Relaxed surfaces of CuNi2MgLi2As3 (Amm2)

Miller indices refer to the conventional cell with roughly a = 3.9 Å, b = 10.7 Å, c = 6.2 Å. A slab's termination, or an adsorbate's site, needn't be the most stable one. Unless it was free, the lattice is the bulk crystal's, which may come from another functional.

A (131) slab (15 As, 5 Cu, 10 Li, 5 Mg and 10 Ni atoms), relaxed in r2SCAN with the first 15 atoms held:
45
Lattice="7.298 0 0 -0.5121 7.3257 0 0 0 25.3316" pbc="T T F"
As 5.296 5.671 10.818
Ni 0.169 0.119 10.906
As 1.747 4.308 12.004
As 4.239 1.858 12.108
Mg 6.795 2.788 12.197
Li 2.406 6.895 12.207
Cu -0.295 5.56 12.624
Ni 5.156 7.319 12.598
Li 4.212 4.398 12.957
As 0.632 0.607 13.24
Ni 2.29 2.381 13.328
As 3.869 6.57 14.426
As 6.361 4.12 14.53
Li 5.04 1.831 14.629
Mg 1.619 5.05 14.619
As 4.208 7.087 7.048
As 6.861 4.561 7.213
Li 5.509 2.319 7.251
Mg 2.036 5.63 7.4
Cu 2.916 1.126 7.96
Ni 1.05 3.002 8.064
Li 6.69 7.119 8.05
As 3.244 3.445 8.383
Ni 4.877 5.153 8.409
As 6.931 2.025 9.561
Mg 4.708 0.481 9.746
As 1.584 6.941 9.694
Li 0.236 4.698 9.834
Cu 4.889 3.302 10.208
Ni 3.046 5.054 10.196
Li 2.109 2.149 10.536
Cu 2.291 0.407 15.076
Ni 0.394 2.197 15.066
Li 6.383 6.79 15.203
As 2.608 2.754 15.722
Ni 4.754 4.998 15.908
As 6.402 1.454 17.018
Mg 3.703 7.227 17.033
Li -0.217 4.029 17.093
As 1.171 6.276 17.135
Cu 4.521 2.823 17.183
Ni 2.7 4.575 17.168
Ni 6.206 6.531 17.595
Li 1.476 1.426 17.743
As 4.715 4.939 18.308

A (102) slab (15 As, 5 Cu, 10 Li, 5 Mg and 10 Ni atoms), relaxed in r2SCAN with the first 15 atoms held:
45
Lattice="7.298 0 0 -0.4207 7.2858 0 0 0 25.355" pbc="T T F"
Li 5.657 1.637 10.729
Li 1.308 5.742 10.729
As 3.192 0.693 10.889
As 0.508 3.227 10.889
Cu 5.906 6.256 12.03
As 4.199 4.448 12.053
Mg 0.942 0.998 12.39
Ni 3.735 2.156 12.713
Ni 1.937 3.853 12.713
Li 6.485 3.494 13.165
Li 3.115 6.675 13.165
As 5.684 0.979 13.325
As 0.65 5.731 13.325
As 2.077 2.2 14.488
Cu 3.784 4.009 14.466
As 1.271 1.346 6.998
Cu 2.862 3.032 7.521
Mg 5.097 5.4 7.67
Ni 6.596 1.061 8.122
Ni 0.679 6.646 8.122
As 5.226 2.861 8.239
As 2.555 5.382 8.239
Li 3.702 0.64 8.293
Li 0.426 3.733 8.293
Cu 1.318 1.396 9.534
As 6.262 6.635 9.655
Mg 3.112 3.297 10.03
Ni 5.801 4.314 10.261
Ni 3.972 6.04 10.261
Mg 5.702 6.04 14.81
Ni 7.121 1.606 15.149
Ni 1.193 7.201 15.149
Li 4.302 1.286 15.553
Li 1.036 4.369 15.553
As 5.801 3.466 15.774
As 3.125 5.991 15.774
As 6.847 7.254 16.93
Cu 1.643 1.741 17
Ni 6.53 5.017 17.295
Ni 4.633 6.809 17.295
Mg 3.58 3.793 17.422
Li 6.175 2.124 18.093
Li 1.764 6.287 18.093
As 3.693 1.152 18.204
As 0.937 3.753 18.204

A (120) slab (24 As, 8 Cu, 16 Li, 8 Mg and 16 Ni atoms), relaxed in r2SCAN with the first 26 atoms held:
72
Lattice="7.298 0 0 -2.0303 11.2261 0 0 0 26.9636" pbc="T T F"
As 2.076 2.396 11.42
As 4.71 8.009 11.42
Mg 4.325 0.942 11.901
As 5.825 4.137 11.901
Mg -0.339 6.555 11.901
As 1.161 9.75 11.901
As 6.881 0.141 12.383
As 2.217 5.754 12.383
Ni 0.788 3.86 12.745
Ni 3.422 9.473 12.745
Li 3.539 3.647 13.281
Li -1.125 9.26 13.281
Cu 6.239 2.262 13.482
Cu 1.575 7.875 13.482
Li 1.732 1.07 13.682
Li 4.366 6.683 13.682
Ni 6.288 4.704 14.218
Ni 1.624 10.317 14.218
As 4.197 1.401 14.581
As -0.467 7.014 14.581
As 0.648 3.142 15.062
Mg 1.783 5.559 15.062
As 3.282 8.755 15.062
Mg 4.417 11.172 15.062
As 4.339 4.759 15.544
As -0.325 10.372 15.544
Li 4.95 3.085 7.454
Li 0.158 8.674 7.464
Cu 4.565 9.935 7.756
As 2.556 8.897 8.006
As -0.022 3.385 8.158
Ni 6.859 1.124 8.308
Ni 2.172 6.635 8.311
As 3.673 5 8.743
As -0.814 10.811 8.709
Mg 2.176 2.081 8.785
Mg 4.733 7.431 8.833
As 4.699 1.088 9.08
As 0.002 6.696 9.101
Ni 5.932 4.788 9.513
Ni 1.346 10.344 9.518
Li 1.358 4.656 10.117
Li 4.031 10.264 10.191
Cu -0.579 8.849 10.293
Cu 4.112 3.22 10.362
Li 6.896 2.145 10.598
Li 2.214 7.755 10.561
Ni 4.154 5.678 11.041
Ni 1.553 0.046 11.056
Ni 2.883 2.85 15.892
Ni 5.516 8.46 15.933
Li 5.735 2.695 16.374
Li 1.071 8.288 16.393
Cu 3.663 6.849 16.619
Cu 1.072 1.23 16.653
Li 3.882 0.042 16.78
Li -0.774 5.666 16.861
Ni 1.025 3.663 17.421
Ni 3.681 9.257 17.477
As 6.321 0.318 17.871
As 1.676 5.92 17.871
Mg -0.79 10.041 18.134
As 2.73 2.271 18.233
Mg 4.03 4.604 18.171
As 5.316 7.672 18.233
Ni 0.242 7.562 18.644
Ni 4.965 1.989 18.663
As 6.43 3.757 18.833
As 1.744 9.297 18.926
Cu 3.278 0.265 19.236
Li 0.44 1.752 19.482
Li 3.049 7.333 19.529

A (140) slab (30 As, 10 Cu, 20 Li, 10 Mg and 20 Ni atoms), relaxed in r2SCAN:
90
Lattice="6.2003 0 0 0 18.9844 0 0 0 25.3203" pbc="T T F"
Cu 1.402 0.008 7.744
As 3.122 4.31 7.72
As 0.035 13.743 7.688
Li 4.558 6.529 7.982
Li 1.447 15.965 7.959
As 6.159 1.769 8.224
Mg 3.47 1.686 8.332
Mg 0.352 11.146 8.327
As 3.081 11.187 8.425
Li 4.632 15.691 8.393
As 3.229 17.85 8.43
Ni 5.2 3.864 8.525
Li 1.483 6.241 8.451
As 0.124 8.473 8.52
Ni 2.319 9.09 8.525
Ni 2.11 13.296 8.525
Ni 5.366 18.641 8.521
Cu 1.481 3.314 9.342
Cu 4.611 12.792 9.338
As 0.128 17.095 9.943
As 3.223 7.583 9.972
Li 4.563 9.839 10.23
Li 1.375 0.415 10.289
As 3.105 14.487 10.337
Mg 3.486 4.859 10.404
As 6.178 4.984 10.375
Ni 5.57 7.316 10.446
Mg 0.412 14.36 10.377
Ni 5.515 2.49 10.472
Ni 2.442 16.803 10.454
Ni 2.422 12.055 10.557
Li 1.375 9.468 10.819
Li 4.421 18.938 10.824
As 3.139 2.222 10.958
As 0.061 11.718 10.973
Cu 1.55 6.58 11.517
Cu 4.658 16.067 11.49
As 0.061 1.314 12.324
Li 1.352 3.612 12.331
As 3.187 10.797 12.34
Li 4.443 13.118 12.29
Ni 5.487 5.852 12.486
Ni 2.409 15.32 12.472
Mg 0.444 17.651 12.645
Mg 3.544 8.154 12.676
As 6.195 8.168 12.66
As 3.094 17.637 12.66
Ni 2.387 0.968 12.834
Ni 5.509 10.485 12.848
Li 4.452 3.208 12.989
As 3.162 5.506 12.996
Li 1.343 12.687 13.031
As 0.086 15.008 12.981
Cu 4.65 0.241 13.804
Cu 1.558 9.738 13.83
As 3.161 14.087 14.347
As 0.039 4.598 14.363
Li 1.321 6.866 14.496
Li 4.475 16.337 14.501
Ni 2.415 4.331 14.848
Ni 5.522 13.75 14.764
As 3.078 1.837 14.945
Mg 0.386 1.961 14.917
Ni 5.542 9.002 14.867
Mg 3.512 11.445 14.944
Ni 2.47 18.489 14.874
Li 4.476 6.406 15.031
As 0.005 11.318 14.984
Li 1.463 15.966 15.09
As 0.123 18.221 15.348
As 3.228 8.71 15.377
Cu 4.581 3.506 15.978
Cu 1.511 13.012 15.982
Ni 2.1 2.956 16.796
Ni 2.266 7.163 16.8
Ni 5.21 12.509 16.795
Ni 5.419 16.715 16.795
As 3.224 17.332 16.8
Li 4.583 0.579 16.869
As 0.129 7.955 16.89
Li 1.532 10.114 16.927
As 6.181 14.618 16.895
Mg 0.37 5.135 16.988
Mg 3.452 14.659 16.993
As 3.059 5.052 17.096
Li 1.458 0.291 17.338
Li 4.547 9.84 17.361
As 0.022 2.51 17.601
Cu 4.503 6.812 17.577
As 3.135 12.062 17.632

A (122) slab (15 As, 5 Cu, 10 Li, 5 Mg and 10 Ni atoms), relaxed in r2SCAN with the first 16 atoms held:
45
Lattice="6.1462 0 0 3.0188 9.5184 0 0 0 24.5767" pbc="T T F"
Ni 1.692 0.246 10.777
As 6.141 4.454 11.587
Li 4.85 6.799 11.638
Li 5.832 1.849 11.919
As 3.118 1.878 11.875
Cu 6.904 9.031 11.854
Ni 3.827 4.201 11.959
Mg 7.917 6.429 12.181
As 3.182 8.755 12.261
Ni 1.692 3.499 12.99
As 6.141 7.707 13.8
Li 1.831 0.534 13.851
Cu 3.885 2.766 14.067
As 3.118 5.132 14.088
Li 5.832 5.102 14.132
Ni 3.827 7.454 14.172
As 3.135 7.494 7.135
As 6.155 5.096 7.333
Li 4.788 0.174 7.377
Li 2.855 4.86 7.388
As 3.18 2.185 7.642
Cu 7.002 2.904 7.683
Mg 1.715 0.009 7.787
Ni 7.183 7.107 7.795
Ni 4.767 6.522 8.559
As 6.097 1.257 9.332
Li 4.881 3.598 9.295
As 6.181 8.189 9.607
Cu 6.902 5.612 9.652
Li 2.746 8.122 9.729
Ni 3.792 1.039 9.765
Mg 1.863 3.151 9.98
As 3.212 5.501 10.031
Mg 4.892 0.132 14.382
As 6.313 2.482 14.427
Ni 7.827 6.683 15.274
Li 1.847 3.841 15.994
Ni 0.856 1.026 16.114
Cu 4.168 6.05 16.149
As 3.107 1.546 16.175
As 3.144 8.272 16.332
Li 5.821 8.246 16.415
Mg 5.146 3.265 16.669
Ni 4.874 0.428 16.934
As 6.352 5.646 16.859

A (100) slab (18 As, 6 Cu, 12 Li, 6 Mg and 12 Ni atoms), relaxed in r2SCAN:
54
Lattice="6.2003 0 0 0 10.6142 0 0 0 26.125" pbc="T T F"
As 0.084 0 7.205
Li 1.295 2.287 7.369
Li 1.295 8.328 7.369
Mg 3.736 0 7.461
As 3.231 1.993 9.029
As 6.193 3.589 9.017
As 6.193 7.026 9.017
As 3.231 8.622 9.029
Cu 1.589 0 9.109
Ni 5.565 1.304 9.114
Ni 5.565 9.31 9.114
Cu 4.521 5.307 9.28
Ni 2.261 4.082 9.422
Ni 2.261 6.532 9.422
Mg 3.519 0 10.996
As 6.179 0 11.029
Li 1.33 2.284 11.079
Li 4.525 2.994 11.074
Mg 0.374 5.307 11.132
Li 4.525 7.62 11.074
Li 1.33 8.33 11.079
As 3.073 5.307 11.212
Cu 1.505 0 12.984
Ni 5.455 1.244 13.036
As 3.142 1.844 13.02
As 3.142 8.77 13.02
Ni 5.455 9.37 13.036
As 0.042 3.463 13.105
Ni 2.355 4.063 13.089
Cu 4.605 5.307 13.141
Ni 2.355 6.551 13.089
As 0.042 7.151 13.105
As 6.173 0 14.913
Mg 3.475 0 14.993
Li 4.431 3.023 15.046
Li 4.431 7.591 15.046
Li 1.424 2.313 15.051
Mg 0.419 5.307 15.129
As 3.079 5.307 15.096
Li 1.424 8.301 15.051
Ni 5.361 1.225 16.703
Ni 5.361 9.389 16.703
Cu 1.421 0 16.845
Ni 2.465 4.003 17.011
Cu 4.689 5.307 17.016
Ni 2.465 6.611 17.011
As 3.093 1.719 17.108
As 0.13 3.315 17.096
As 0.13 7.3 17.096
As 3.093 8.896 17.108
Mg 0.636 5.307 18.664
Li 4.396 3.02 18.756
Li 4.396 7.594 18.756
As 3.184 5.307 18.92
